Relaxed structures from a DFT study of these cases:
- HfCl4 adsorbed on a full inhibitor layer of tris(dimethylamino)(methyl)silane (bound by SiMe(NMe2)3 → SiC5H15N2* + C2H6N*; 1.3 per nm²) on bare W(110)
- the reaction HfCl4 → HfCl3* + Cl* at a full inhibitor layer of tris(dimethylamino)(methyl)silane (bound by SiMe(NMe2)3 → SiC5H15N2* + C2H6N*; 1.3 per nm²) on bare W(110)
- the reaction [C2H6N]* + HfCl4 → Cl* + [C2H6N]HfCl3 at a full inhibitor layer of tris(dimethylamino)(methyl)silane (bound by SiMe(NMe2)3 → SiC5H15N2* + C2H6N*; 1.3 per nm²) on bare W(110)
- HfCl4 adsorbed on a full inhibitor layer of tris(dimethylamino)(methyl)silane (bound by SiMe(NMe2)3 → SiC5H15N2* + C2H6N*; 1.3 per nm²), less one molecule per cell, on bare W(110)
- the reaction HfCl4 → HfCl3* + Cl* at a full inhibitor layer of tris(dimethylamino)(methyl)silane (bound by SiMe(NMe2)3 → SiC5H15N2* + C2H6N*; 1.3 per nm²), less one molecule per cell, on bare W(110)

They can include metastable forms and reference structures, such as a clean host or a free molecule. Learned potentials proposed many of the starting structures, and made any amorphous part.

A slab (C14Cl4H42HfN6Si2W84), relaxed in r2SCAN+rVV10 with the first 42 atoms held:
153
Lattice="12.9382 0 0 -5.9863 11.47 0 0 0 27.5" pbc="T T F"
W 3.862 0.273 6
W 11.586 0.819 6
W 6.373 1.365 6
W 1.159 1.912 6
W 8.883 2.458 6
W 3.669 3.004 6
W -1.545 3.55 6
W 6.179 4.096 6
W 0.965 4.643 6
W 8.69 5.189 6
W 3.476 5.735 6
W -1.738 6.281 6
W 5.986 6.827 6
W 0.772 7.374 6
W 8.497 7.92 6
W 3.283 8.466 6
W -1.931 9.012 6
W 5.793 9.558 6
W 0.579 10.104 6
W -4.635 10.651 6
W 3.09 11.197 6
W 0 0 8.235
W 7.724 0.546 8.235
W 2.51 1.092 8.235
W 10.235 1.639 8.235
W 5.021 2.185 8.235
W -0.193 2.731 8.235
W 7.531 3.277 8.235
W 2.317 3.823 8.235
W 10.042 4.37 8.235
W 4.828 4.916 8.235
W -0.386 5.462 8.235
W 7.338 6.008 8.235
W 2.124 6.554 8.235
W -3.09 7.101 8.235
W 4.635 7.647 8.235
W -0.579 8.193 8.235
W 7.145 8.739 8.235
W 1.931 9.285 8.235
W -3.283 9.832 8.235
W 4.441 10.378 8.235
W -0.772 10.924 8.235
W 6.19 4.098 10.444
W 3.857 0.273 10.458
W 11.597 0.845 10.463
W 6.357 1.347 10.469
W 1.168 1.927 10.478
W 8.892 2.463 10.477
W 3.669 3.013 10.475
W -1.533 3.564 10.486
W 0.964 4.622 10.485
W 8.691 5.187 10.469
W 3.483 5.747 10.478
W -1.753 6.266 10.468
W 5.99 6.837 10.486
W 0.776 7.382 10.481
W 8.503 7.916 10.453
W 3.279 8.466 10.472
W -1.918 9.023 10.465
W 5.786 9.551 10.469
W 0.583 10.11 10.493
W -4.642 10.64 10.461
W 3.082 11.18 10.469
W 0.002 0.004 12.58
W 2.525 1.084 12.612
W 10.215 1.643 12.589
W 5.032 2.152 12.576
W 7.512 3.263 12.594
W 7.33 5.971 12.598
W 2.15 6.595 12.582
W -3.094 7.106 12.588
W -0.601 8.17 12.594
W -3.324 9.824 12.585
W 4.412 10.422 12.569
W 7.685 0.542 12.696
W 2.384 3.784 12.71
W 4.814 4.971 12.657
W -0.379 5.447 12.681
W 4.686 7.693 12.731
W 7.138 8.734 12.701
W -0.158 2.721 12.801
W 10.021 4.364 12.773
W 1.922 9.274 12.793
W -0.818 10.902 12.788
N 3.629 4.518 14.447
N 6.072 8.221 14.53
H 2.244 6.129 14.733
H 6.578 6.156 14.792
H 4.966 2.941 14.869
Si -1.017 4.363 14.89
Si 0.937 10.938 14.891
H 5.689 10.26 14.983
N -0.307 2.67 15.099
N 10.09 4.352 15.069
H -1.169 8.542 15.091
N 1.819 9.362 15.148
N -0.886 10.657 15.074
H 11.018 1.289 15.219
C 3.094 5.625 15.235
H 9.455 2.335 15.268
H -2.776 6.474 15.252
H 3.593 10.505 15.287
H 1.586 3.565 15.382
C 4.319 3.647 15.402
C 6.529 7.108 15.355
H 0.515 7.702 15.401
C 6.124 9.376 15.45
H -2.597 9.5 15.422
H 3.386 0.322 15.506
H 4.897 1.234 15.525
H 1.553 1.808 15.547
H 8.576 5.719 15.481
H 3.852 6.374 15.489
H 3.775 8.758 15.526
H 8.251 3.539 15.65
C -1.516 9.44 15.603
C 9.317 3.299 15.746
C 9.637 5.616 15.684
C 3.142 9.62 15.738
H 7.169 9.608 15.697
C 4.443 0.292 15.793
H 12.573 0.693 15.768
C 11.917 1.57 15.764
C 1.007 2.73 15.769
H 7.501 7.334 15.806
H 3.622 3.089 16.042
H 4.986 4.238 16.044
C 1.236 8.282 15.968
H 2.659 5.253 16.177
H 5.807 6.907 16.17
H 2.036 7.608 16.274
C 7.354 0.469 16.448
H 6.882 1.452 16.43
H 5.602 9.161 16.393
H 8.429 0.628 16.516
C -0.482 5.225 16.5
H -0.869 6.243 16.548
H 0.601 5.285 16.585
H -1.342 9.343 16.684
H 11.669 1.827 16.803
H 9.569 3.244 16.815
H 9.798 5.604 16.77
H 3.073 9.766 16.825
H 4.524 0.148 16.879
H 0.887 2.834 16.856
H 0.781 8.677 16.884
H -0.862 4.678 17.372
H 1.043 11.415 17.356
Cl 6.922 4.693 18.152
Cl 4.156 7.281 18.579
Cl 7.85 8.341 18.635
Hf 6.321 6.689 19.142
Cl 6.371 6.37 21.419

A slab (C14H42N6Si2W84), relaxed in r2SCAN+rVV10 with the first 42 atoms held:
148
Lattice="12.9382 0 0 -5.9863 11.47 0 0 0 25" pbc="T T F"
W 3.862 0.273 6
W 11.586 0.819 6
W 6.373 1.365 6
W 1.159 1.912 6
W 8.883 2.458 6
W 3.669 3.004 6
W -1.545 3.55 6
W 6.179 4.096 6
W 0.965 4.643 6
W 8.69 5.189 6
W 3.476 5.735 6
W -1.738 6.281 6
W 5.986 6.827 6
W 0.772 7.374 6
W 8.497 7.92 6
W 3.283 8.466 6
W -1.931 9.012 6
W 5.793 9.558 6
W 0.579 10.104 6
W -4.635 10.651 6
W 3.09 11.197 6
W 0 0 8.235
W 7.724 0.546 8.235
W 2.51 1.092 8.235
W 10.235 1.639 8.235
W 5.021 2.185 8.235
W -0.193 2.731 8.235
W 7.531 3.277 8.235
W 2.317 3.823 8.235
W 10.042 4.37 8.235
W 4.828 4.916 8.235
W -0.386 5.462 8.235
W 7.338 6.008 8.235
W 2.124 6.554 8.235
W -3.09 7.101 8.235
W 4.635 7.647 8.235
W -0.579 8.193 8.235
W 7.145 8.739 8.235
W 1.931 9.285 8.235
W -3.283 9.832 8.235
W 4.441 10.378 8.235
W -0.772 10.924 8.235
W 6.19 4.098 10.444
W 3.858 0.272 10.459
W 11.597 0.845 10.463
W 6.357 1.347 10.469
W 1.168 1.927 10.48
W 8.892 2.463 10.477
W 3.669 3.012 10.476
W -1.533 3.564 10.487
W 0.965 4.622 10.485
W 8.689 5.187 10.47
W 3.483 5.747 10.479
W -1.753 6.266 10.468
W 5.99 6.837 10.487
W 0.776 7.382 10.48
W 8.503 7.916 10.455
W 3.279 8.466 10.471
W -1.918 9.021 10.465
W 5.786 9.551 10.47
W 0.584 10.11 10.493
W -4.642 10.639 10.463
W 3.082 11.181 10.469
W 0.004 0.006 12.58
W 2.526 1.084 12.613
W 10.215 1.644 12.588
W 5.034 2.153 12.573
W 7.509 3.264 12.594
W 7.326 5.972 12.599
W 2.15 6.597 12.582
W -3.094 7.106 12.59
W -0.6 8.171 12.592
W -3.324 9.822 12.587
W 4.41 10.424 12.569
W 7.687 0.543 12.698
W 2.386 3.782 12.711
W 4.813 4.973 12.66
W -0.381 5.448 12.68
W 4.687 7.696 12.734
W 7.138 8.735 12.707
W -0.16 2.723 12.803
W 10.017 4.364 12.769
W 1.921 9.274 12.792
W -0.818 10.902 12.784
N 3.619 4.541 14.453
N 6.061 8.228 14.533
H 2.189 6.126 14.696
H 6.567 6.172 14.822
H 4.979 3.006 14.922
Si -1.024 4.375 14.89
Si 0.943 10.93 14.886
H 5.66 10.27 14.969
N -0.323 2.675 15.1
N 10.079 4.372 15.068
H -1.245 8.595 15.135
N -0.885 10.695 15.075
H 10.986 1.315 15.218
C 3.053 5.653 15.211
H -2.759 6.493 15.239
N 1.793 9.339 15.151
H 9.43 2.363 15.286
H 3.582 10.448 15.325
H 1.58 3.549 15.384
C 4.31 3.7 15.434
H 8.579 5.767 15.436
C 6.491 7.119 15.385
H 0.441 7.714 15.366
C 6.098 9.391 15.444
H -2.635 9.61 15.447
H 3.427 0.425 15.485
H 4.967 1.285 15.467
H 3.793 6.421 15.461
H 3.736 8.701 15.549
H 1.525 1.795 15.562
H 8.232 3.577 15.648
C -1.556 9.512 15.63
C 9.632 5.646 15.665
H 7.139 9.635 15.693
C 4.484 0.367 15.768
H 12.532 0.699 15.768
C 11.888 1.584 15.764
C 0.989 2.724 15.775
C 9.297 3.333 15.753
C 3.111 9.567 15.762
H 7.45 7.351 15.862
C 1.17 8.269 15.95
H 3.614 3.138 16.072
H 4.949 4.32 16.08
H 2.61 5.289 16.152
H 5.757 6.929 16.184
H 1.944 7.569 16.261
C 7.384 0.454 16.444
H 6.926 1.443 16.427
H 5.572 9.178 16.384
H 8.462 0.598 16.502
C -0.498 5.215 16.517
H 0.584 5.263 16.617
H -0.876 6.235 16.574
H -1.386 9.434 16.713
H 11.641 1.845 16.803
H 9.546 3.285 16.823
H 9.774 5.64 16.754
H 3.026 9.708 16.849
H 4.569 0.253 16.857
H 0.866 2.838 16.86
H 0.71 8.668 16.863
H -0.895 4.659 17.376
H 1.073 11.408 17.356

A slab (C14Cl4H42HfN6Si2W84), relaxed in r2SCAN+rVV10 with the first 42 atoms held:
153
Lattice="12.9382 0 0 -5.9863 11.47 0 0 0 27.5" pbc="T T F"
W 3.862 0.273 6
W 11.586 0.819 6
W 6.373 1.365 6
W 1.159 1.912 6
W 8.883 2.458 6
W 3.669 3.004 6
W -1.545 3.55 6
W 6.179 4.096 6
W 0.965 4.643 6
W 8.69 5.189 6
W 3.476 5.735 6
W -1.738 6.281 6
W 5.986 6.827 6
W 0.772 7.374 6
W 8.497 7.92 6
W 3.283 8.466 6
W -1.931 9.012 6
W 5.793 9.558 6
W 0.579 10.104 6
W -4.635 10.651 6
W 3.09 11.197 6
W 0 0 8.235
W 7.724 0.546 8.235
W 2.51 1.092 8.235
W 10.235 1.639 8.235
W 5.021 2.185 8.235
W -0.193 2.731 8.235
W 7.531 3.277 8.235
W 2.317 3.823 8.235
W 10.042 4.37 8.235
W 4.828 4.916 8.235
W -0.386 5.462 8.235
W 7.338 6.008 8.235
W 2.124 6.554 8.235
W -3.09 7.101 8.235
W 4.635 7.647 8.235
W -0.579 8.193 8.235
W 7.145 8.739 8.235
W 1.931 9.285 8.235
W -3.283 9.832 8.235
W 4.441 10.378 8.235
W -0.772 10.924 8.235
W 3.841 0.279 10.433
W 11.602 0.838 10.461
W 6.356 1.356 10.457
W 1.162 1.932 10.469
W 8.898 2.469 10.47
W 3.672 3.016 10.476
W -1.536 3.569 10.483
W 6.186 4.094 10.452
W 0.958 4.623 10.482
W 8.692 5.193 10.475
W 3.475 5.745 10.482
W -1.753 6.264 10.482
W 5.989 6.835 10.491
W 0.772 7.38 10.488
W 8.5 7.92 10.483
W 3.282 8.465 10.463
W -1.93 9.014 10.476
W 5.783 9.543 10.475
W 0.59 10.104 10.476
W -4.644 10.633 10.472
W 3.086 11.181 10.461
W -0.002 0.003 12.575
W 2.532 1.081 12.594
W 10.23 1.633 12.577
W 5.037 2.143 12.593
W 7.517 3.252 12.592
W 7.312 5.944 12.605
W 2.128 6.579 12.576
W -3.116 7.082 12.634
W -0.584 8.179 12.609
W -3.267 9.893 12.633
W 4.42 10.408 12.574
W 7.756 0.547 12.655
W 2.372 3.79 12.71
W 4.81 4.941 12.676
W -0.392 5.437 12.695
W 4.664 7.655 12.733
W -0.819 10.915 12.684
W -0.16 2.717 12.78
W 10.018 4.36 12.791
W 7.099 8.713 12.758
W 1.916 9.302 12.784
N 3.675 4.374 14.474
N 5.906 8.105 14.52
Cl -3.857 8.628 14.634
H 6.535 6.067 14.736
Si 0.639 10.947 14.678
H 4.537 2.433 14.798
H 2.744 6.259 14.834
Si -1.074 4.257 14.888
H -0.49 8.298 14.99
N 1.392 9.289 15.033
H 5.258 10.069 15.013
N -0.291 2.592 15.064
N 10.036 4.172 15.089
H 11.079 1.157 15.205
H 9.474 2.114 15.165
C 4.291 3.361 15.344
H 1.561 3.561 15.332
C 6.418 6.998 15.33
H 1.615 1.802 15.444
C 3.231 5.439 15.381
H -2.887 6.265 15.456
H 0.883 7.286 15.499
C 5.739 9.207 15.482
H -0.26 0.573 15.607
H 8.477 5.473 15.594
C 0.46 8.29 15.553
C 12.003 1.434 15.702
C 1.032 2.69 15.707
C 9.32 3.044 15.706
H 8.243 3.247 15.654
H 3.195 10.159 15.665
H 5.208 3.749 15.805
C 9.541 5.368 15.802
H 7.362 7.263 15.81
H 3.117 8.398 15.845
H 4.07 5.884 15.926
C 2.548 9.327 15.937
H 6.72 9.539 15.855
H 3.606 3.046 16.144
H 2.527 5.053 16.13
H 5.717 6.736 16.132
H -3.221 11.019 16.101
H 6.159 1.308 16.28
H 5.147 8.884 16.346
C 6.67 0.347 16.364
C -0.547 5.113 16.503
H 0.535 5.198 16.582
H -0.961 6.118 16.576
H 0.203 8.515 16.599
H 7.691 0.536 16.705
H 11.825 1.619 16.769
H 0.933 2.758 16.799
H 9.604 2.926 16.761
H -2.125 8.875 16.827
H 9.685 5.261 16.884
H 2.224 9.447 16.979
H 0.178 11.224 17.133
H 1.657 0.336 17.246
C -3.41 11.226 17.163
H -0.906 4.536 17.364
H 3.408 0.364 17.542
C -2.337 9.162 17.862
N -3.531 9.993 17.922
H -1.469 9.695 18.27
H -2.467 8.242 18.444
Cl 7.596 7.093 18.695
Cl 6.117 10.718 18.818
Hf 7.987 9.361 19.122
Cl -4.09 9.566 21.275

A slab (C14Cl4H42HfN6Si2W84), relaxed in r2SCAN+rVV10 with the first 42 atoms held:
153
Lattice="12.9382 0 0 -5.9863 11.47 0 0 0 27.5" pbc="T T F"
W 3.862 0.273 6
W 11.586 0.819 6
W 6.373 1.365 6
W 1.159 1.912 6
W 8.883 2.458 6
W 3.669 3.004 6
W -1.545 3.55 6
W 6.179 4.096 6
W 0.965 4.643 6
W 8.69 5.189 6
W 3.476 5.735 6
W -1.738 6.281 6
W 5.986 6.827 6
W 0.772 7.374 6
W 8.497 7.92 6
W 3.283 8.466 6
W -1.931 9.012 6
W 5.793 9.558 6
W 0.579 10.104 6
W -4.635 10.651 6
W 3.09 11.197 6
W 0 0 8.235
W 7.724 0.546 8.235
W 2.51 1.092 8.235
W 10.235 1.639 8.235
W 5.021 2.185 8.235
W -0.193 2.731 8.235
W 7.531 3.277 8.235
W 2.317 3.823 8.235
W 10.042 4.37 8.235
W 4.828 4.916 8.235
W -0.386 5.462 8.235
W 7.338 6.008 8.235
W 2.124 6.554 8.235
W -3.09 7.101 8.235
W 4.635 7.647 8.235
W -0.579 8.193 8.235
W 7.145 8.739 8.235
W 1.931 9.285 8.235
W -3.283 9.832 8.235
W 4.441 10.378 8.235
W -0.772 10.924 8.235
W 3.859 0.265 10.476
W 11.591 0.845 10.469
W 6.359 1.351 10.468
W 1.162 1.918 10.493
W 8.893 2.466 10.476
W 3.667 3.005 10.481
W -1.534 3.562 10.486
W 6.188 4.098 10.457
W 0.961 4.619 10.475
W 8.687 5.185 10.463
W 3.472 5.727 10.466
W -1.76 6.271 10.464
W 5.984 6.82 10.47
W 0.772 7.382 10.479
W 8.495 7.923 10.467
W 3.278 8.466 10.457
W -1.911 9.021 10.466
W 5.799 9.566 10.466
W 0.586 10.112 10.493
W -4.634 10.651 10.477
W 3.091 11.179 10.462
W 2.548 1.124 12.649
W 10.228 1.639 12.597
W 5.038 2.138 12.582
W 7.511 3.285 12.606
W 7.292 6 12.623
W 2.125 6.574 12.582
W -3.111 7.125 12.595
W 4.638 7.647 12.602
W -0.593 8.183 12.61
W 7.101 8.676 12.633
W -3.295 9.805 12.621
W 4.467 10.377 12.597
W 6.936 11.459 12.626
W 7.729 0.555 12.663
W 2.354 3.781 12.715
W 9.984 4.371 12.747
W 4.797 4.95 12.692
W -0.387 5.464 12.659
W -0.187 2.751 12.803
W 1.956 9.243 12.766
W -0.757 10.899 12.8
N 3.596 4.452 14.458
Cl -4.315 11.16 14.551
H 4.582 2.635 14.808
H 2.367 6.164 14.789
Si -1.091 4.482 14.877
Si 1.186 10.957 14.877
N 10.003 4.549 15.026
N -0.442 2.772 15.115
H -2.739 6.677 15.058
H -0.939 8.579 15.125
N 2.097 9.375 15.09
H 3.915 10.498 15.064
N -0.623 10.686 15.124
H 10.772 1.536 15.168
C 3.16 5.576 15.283
H 8.545 6.046 15.253
H 9.238 2.596 15.362
C 4.224 3.5 15.372
H 4.093 8.756 15.376
H 1.455 3.611 15.49
C 9.593 5.88 15.515
H 3.991 6.25 15.531
H 0.774 7.767 15.517
H -2.313 9.545 15.625
C 3.466 9.631 15.571
H 3.767 0.467 15.729
H 12.247 0.788 15.733
H 5.353 1.247 15.672
C 11.682 1.722 15.739
H 1.358 1.869 15.747
H 8.125 3.904 15.685
C -1.224 9.47 15.691
C 9.173 3.593 15.78
C 4.829 0.334 15.927
C 0.827 2.812 15.874
H 5.081 3.954 15.888
H 6.792 7.433 16.028
C 1.552 8.347 16.002
H 6.331 9.873 16.041
H 3.516 3.116 16.121
H 2.71 5.218 16.222
H 2.355 7.667 16.282
C 7.717 0.441 16.434
H 8.8 0.564 16.429
H 7.282 1.439 16.473
C -0.555 5.376 16.466
H -0.916 6.404 16.465
H 0.529 5.412 16.564
H 9.715 5.951 16.603
H 3.458 9.841 16.648
H -0.94 9.34 16.742
H 11.422 1.983 16.776
H 9.441 3.584 16.846
H 0.637 2.97 16.943
H 1.173 8.797 16.927
H 4.97 0.136 16.995
C 6.834 7.475 17.126
C 6.407 9.852 17.137
H -0.963 4.882 17.357
H 1.454 11.38 17.353
H 7.503 6.688 17.478
H 5.827 7.272 17.512
H 6.782 10.826 17.464
N 7.293 8.779 17.57
H 5.405 9.715 17.559
Cl 2.429 0.001 18.487
Cl -2.554 7.692 18.79
Hf -4.261 9.275 18.876
Cl 7.631 9.174 20.953

A slab (C12ClH36N5Si2W84), relaxed in r2SCAN+rVV10 with the first 42 atoms held:
140
Lattice="12.9382 0 0 -5.9863 11.47 0 0 0 27.5" pbc="T T F"
W 3.862 0.273 6
W 11.586 0.819 6
W 6.373 1.365 6
W 1.159 1.912 6
W 8.883 2.458 6
W 3.669 3.004 6
W -1.545 3.55 6
W 6.179 4.096 6
W 0.965 4.643 6
W 8.69 5.189 6
W 3.476 5.735 6
W -1.738 6.281 6
W 5.986 6.827 6
W 0.772 7.374 6
W 8.497 7.92 6
W 3.283 8.466 6
W -1.931 9.012 6
W 5.793 9.558 6
W 0.579 10.104 6
W -4.635 10.651 6
W 3.09 11.197 6
W 0 0 8.235
W 7.724 0.546 8.235
W 2.51 1.092 8.235
W 10.235 1.639 8.235
W 5.021 2.185 8.235
W -0.193 2.731 8.235
W 7.531 3.277 8.235
W 2.317 3.823 8.235
W 10.042 4.37 8.235
W 4.828 4.916 8.235
W -0.386 5.462 8.235
W 7.338 6.008 8.235
W 2.124 6.554 8.235
W -3.09 7.101 8.235
W 4.635 7.647 8.235
W -0.579 8.193 8.235
W 7.145 8.739 8.235
W 1.931 9.285 8.235
W -3.283 9.832 8.235
W 4.441 10.378 8.235
W -0.772 10.924 8.235
W 3.859 0.266 10.475
W 11.59 0.846 10.467
W 6.359 1.352 10.468
W 1.162 1.919 10.493
W 8.894 2.467 10.475
W 3.667 3.005 10.481
W -1.534 3.563 10.486
W 6.188 4.097 10.456
W 0.959 4.619 10.476
W 8.687 5.186 10.463
W 3.471 5.725 10.465
W -1.759 6.271 10.465
W 5.983 6.819 10.469
W 0.773 7.382 10.48
W 8.495 7.923 10.466
W 3.278 8.467 10.456
W -1.91 9.022 10.465
W 5.798 9.566 10.465
W 0.586 10.113 10.495
W -4.635 10.652 10.475
W 3.091 11.18 10.463
W 2.546 1.123 12.648
W 10.226 1.642 12.595
W 5.037 2.137 12.583
W 7.512 3.286 12.604
W 7.296 5.999 12.621
W 2.124 6.573 12.582
W -3.109 7.125 12.593
W 4.637 7.643 12.597
W -0.59 8.184 12.611
W 7.101 8.674 12.629
W -3.294 9.806 12.618
W 4.467 10.38 12.597
W 6.936 11.46 12.623
W 7.727 0.559 12.665
W 2.35 3.789 12.716
W 4.801 4.942 12.693
W -0.387 5.464 12.665
W -0.191 2.749 12.802
W 9.984 4.376 12.751
W 1.962 9.243 12.765
W -0.753 10.901 12.804
N 3.62 4.432 14.464
Cl -4.322 11.156 14.545
H 4.481 2.542 14.783
H 2.579 6.262 14.797
Si -1.106 4.471 14.873
Si 1.195 10.964 14.88
N 9.989 4.533 15.039
H 3.941 10.582 15.004
N -0.438 2.767 15.121
H -2.794 6.662 15.093
H -0.818 8.523 15.069
N 2.155 9.411 15.098
N -0.609 10.641 15.135
H 10.812 1.484 15.184
H 9.272 2.56 15.343
C 3.231 5.549 15.322
H 8.504 6.005 15.304
H 4.176 8.843 15.322
C 4.223 3.442 15.353
H 1.45 3.64 15.469
C 9.559 5.851 15.55
C 3.536 9.705 15.533
H 0.896 7.761 15.563
H -2.255 9.407 15.559
H 1.384 1.897 15.727
H 8.115 3.835 15.654
H 4.106 6.112 15.677
C -1.166 9.383 15.65
H 3.73 0.335 15.773
H 12.295 0.79 15.802
H 5.279 1.182 15.757
C 11.706 1.711 15.765
C 9.169 3.55 15.767
H 5.129 3.836 15.831
C 0.84 2.831 15.862
C 4.796 0.238 15.974
C 1.658 8.377 16.03
H 3.522 3.112 16.135
H 2.667 5.192 16.198
H 2.487 7.729 16.311
C 7.69 0.464 16.439
H 8.772 0.601 16.442
H -0.933 6.407 16.441
H 7.242 1.456 16.469
C -0.561 5.383 16.453
H 0.523 5.433 16.532
H 9.689 5.908 16.639
H 3.571 9.927 16.608
H -0.897 9.23 16.704
H 11.421 1.996 16.788
H 9.416 3.539 16.838
H 0.662 2.99 16.934
H 4.942 0.009 17.037
H 1.271 8.827 16.952
H -0.951 4.891 17.352
H 1.429 11.402 17.358

A slab (C7Cl4H21HfN3SiW84), relaxed in r2SCAN+rVV10 with the first 42 atoms held:
121
Lattice="12.9382 0 0 -5.9863 11.47 0 0 0 25" pbc="T T F"
W 3.862 0.273 6
W 11.586 0.819 6
W 6.373 1.365 6
W 1.159 1.912 6
W 8.883 2.458 6
W 3.669 3.004 6
W -1.545 3.55 6
W 6.179 4.096 6
W 0.965 4.643 6
W 8.69 5.189 6
W 3.476 5.735 6
W -1.738 6.281 6
W 5.986 6.827 6
W 0.772 7.374 6
W 8.497 7.92 6
W 3.283 8.466 6
W -1.931 9.012 6
W 5.793 9.558 6
W 0.579 10.104 6
W -4.635 10.651 6
W 3.09 11.197 6
W 0 0 8.235
W 7.724 0.546 8.235
W 2.51 1.092 8.235
W 10.235 1.639 8.235
W 5.021 2.185 8.235
W -0.193 2.731 8.235
W 7.531 3.277 8.235
W 2.317 3.823 8.235
W 10.042 4.37 8.235
W 4.828 4.916 8.235
W -0.386 5.462 8.235
W 7.338 6.008 8.235
W 2.124 6.554 8.235
W -3.09 7.101 8.235
W 4.635 7.647 8.235
W -0.579 8.193 8.235
W 7.145 8.739 8.235
W 1.931 9.285 8.235
W -3.283 9.832 8.235
W 4.441 10.378 8.235
W -0.772 10.924 8.235
W 3.829 0.293 10.436
W 0.61 10.082 10.435
W 11.594 0.839 10.47
W 6.377 1.366 10.464
W 1.154 1.921 10.467
W 8.886 2.461 10.494
W 3.678 3.005 10.472
W -1.542 3.569 10.476
W 6.174 4.078 10.478
W 0.969 4.628 10.475
W 8.691 5.193 10.472
W 3.479 5.746 10.474
W -1.742 6.289 10.493
W 5.994 6.835 10.482
W 0.763 7.365 10.474
W 8.51 7.937 10.487
W 3.283 8.457 10.471
W -1.936 9.005 10.468
W 5.788 9.547 10.478
W -4.639 10.633 10.478
W 3.089 11.204 10.464
W -0.773 10.921 12.461
W 2.502 1.094 12.568
W 10.233 1.641 12.599
W 7.51 3.253 12.608
W 2.328 3.848 12.606
W 4.837 4.917 12.618
W 7.345 5.984 12.599
W 2.146 6.547 12.627
W -3.089 7.122 12.61
W 1.945 9.269 12.582
W 4.435 10.406 12.588
W 6.936 11.465 12.591
W -0.374 5.467 12.671
W 4.663 7.622 12.721
W 7.103 8.761 12.728
W 7.721 0.541 12.755
W 5.008 2.181 12.76
W -0.183 2.704 12.754
W 10.037 4.361 12.786
W -0.57 8.189 12.765
W -3.311 9.831 12.763
N 5.828 8.248 14.471
H 4.925 10.191 14.756
Si -0.959 4.386 14.89
H 6.647 6.321 14.871
N -0.147 2.727 15.032
Hf -0.771 10.957 15.002
N 10.143 4.319 15.075
H 1.741 3.731 15.156
Cl 7.625 0.09 15.349
H 11.242 1.3 15.326
H 9.623 2.265 15.262
H -2.769 6.442 15.319
Cl -0.209 8.547 15.338
C 5.294 9.318 15.328
Cl 4.697 1.907 15.356
H 1.791 1.962 15.359
C 6.302 7.216 15.409
Cl -3.18 10.339 15.359
H 8.59 5.659 15.518
H -0.066 0.722 15.635
C 1.221 2.865 15.587
C -0.738 1.583 15.748
H 8.358 3.392 15.691
C 9.656 5.562 15.72
C 9.439 3.216 15.753
H 4.462 8.948 15.937
H 7.123 7.604 16.024
H 6.077 9.722 15.984
H 5.488 6.875 16.063
C -0.382 5.235 16.477
H 0.696 5.396 16.458
H -0.847 6.21 16.604
H 1.187 2.999 16.675
H -0.845 1.802 16.818
H 9.728 3.155 16.811
H 9.819 5.523 16.803
H -0.627 4.614 17.348

A slab (C7Cl4H21HfN3SiW84), relaxed in r2SCAN+rVV10 with the first 42 atoms held:
121
Lattice="12.9382 0 0 -5.9863 11.47 0 0 0 25" pbc="T T F"
W 3.862 0.273 6
W 11.586 0.819 6
W 6.373 1.365 6
W 1.159 1.912 6
W 8.883 2.458 6
W 3.669 3.004 6
W -1.545 3.55 6
W 6.179 4.096 6
W 0.965 4.643 6
W 8.69 5.189 6
W 3.476 5.735 6
W -1.738 6.281 6
W 5.986 6.827 6
W 0.772 7.374 6
W 8.497 7.92 6
W 3.283 8.466 6
W -1.931 9.012 6
W 5.793 9.558 6
W 0.579 10.104 6
W -4.635 10.651 6
W 3.09 11.197 6
W 0 0 8.235
W 7.724 0.546 8.235
W 2.51 1.092 8.235
W 10.235 1.639 8.235
W 5.021 2.185 8.235
W -0.193 2.731 8.235
W 7.531 3.277 8.235
W 2.317 3.823 8.235
W 10.042 4.37 8.235
W 4.828 4.916 8.235
W -0.386 5.462 8.235
W 7.338 6.008 8.235
W 2.124 6.554 8.235
W -3.09 7.101 8.235
W 4.635 7.647 8.235
W -0.579 8.193 8.235
W 7.145 8.739 8.235
W 1.931 9.285 8.235
W -3.283 9.832 8.235
W 4.441 10.378 8.235
W -0.772 10.924 8.235
W 3.848 0.281 10.462
W 11.593 0.842 10.47
W 6.368 1.356 10.482
W 1.152 1.914 10.467
W 8.89 2.46 10.489
W 3.672 2.995 10.474
W -1.54 3.566 10.477
W 6.181 4.089 10.458
W 0.97 4.627 10.472
W 8.692 5.188 10.473
W 3.481 5.745 10.463
W -1.751 6.274 10.469
W 5.99 6.839 10.481
W 0.776 7.38 10.469
W 8.499 7.92 10.467
W 3.282 8.465 10.472
W -1.933 9.012 10.463
W 5.785 9.55 10.472
W 0.59 10.106 10.477
W -4.64 10.643 10.47
W 3.077 11.186 10.482
W 0.024 -0.001 12.596
W 2.511 1.054 12.632
W 10.246 1.654 12.598
W 7.52 3.267 12.611
W 2.321 3.836 12.599
W 4.834 4.917 12.611
W -0.371 5.48 12.643
W 7.345 5.973 12.598
W 2.141 6.535 12.62
W -3.101 7.107 12.61
W -0.603 8.215 12.646
W -3.341 9.773 12.627
W 4.454 10.41 12.59
W -0.818 10.916 12.637
W 5.045 2.244 12.653
W 4.67 7.624 12.698
W 7.108 8.745 12.72
W 1.962 9.249 12.707
W 7.709 0.528 12.761
W -0.181 2.716 12.784
W 10.033 4.365 12.785
N 5.836 8.244 14.463
Cl 4.253 0.918 14.624
H 4.865 10.158 14.772
Si -0.928 4.484 14.884
H 6.625 6.306 14.88
Hf 0.286 10.114 15.027
N -0.202 2.794 15.07
N 10.179 4.511 15.076
H 1.727 3.696 15.246
H -2.615 6.645 15.151
H 11.108 1.443 15.298
Cl 2.146 8.595 15.288
C 5.42 9.37 15.317
Cl 7.609 0.655 15.377
H 9.567 2.513 15.427
H 8.706 5.963 15.444
C 6.281 7.206 15.409
H 1.673 1.939 15.5
C 9.77 5.824 15.626
H -0.252 0.805 15.72
C 1.146 2.877 15.683
C 12.052 1.696 15.776
C 9.422 3.504 15.839
H 8.354 3.732 15.758
H 6.29 9.864 15.765
H 5.451 6.88 16.049
H 7.095 7.584 16.039
H 4.751 9.022 16.11
C -0.276 5.43 16.384
H 0.812 5.485 16.352
H -0.644 6.456 16.378
Cl -1.283 9.35 16.639
H -2.974 5.872 16.704
H 11.885 1.947 16.831
H 1.068 3.047 16.763
H 9.707 3.516 16.899
H -0.575 4.959 17.328
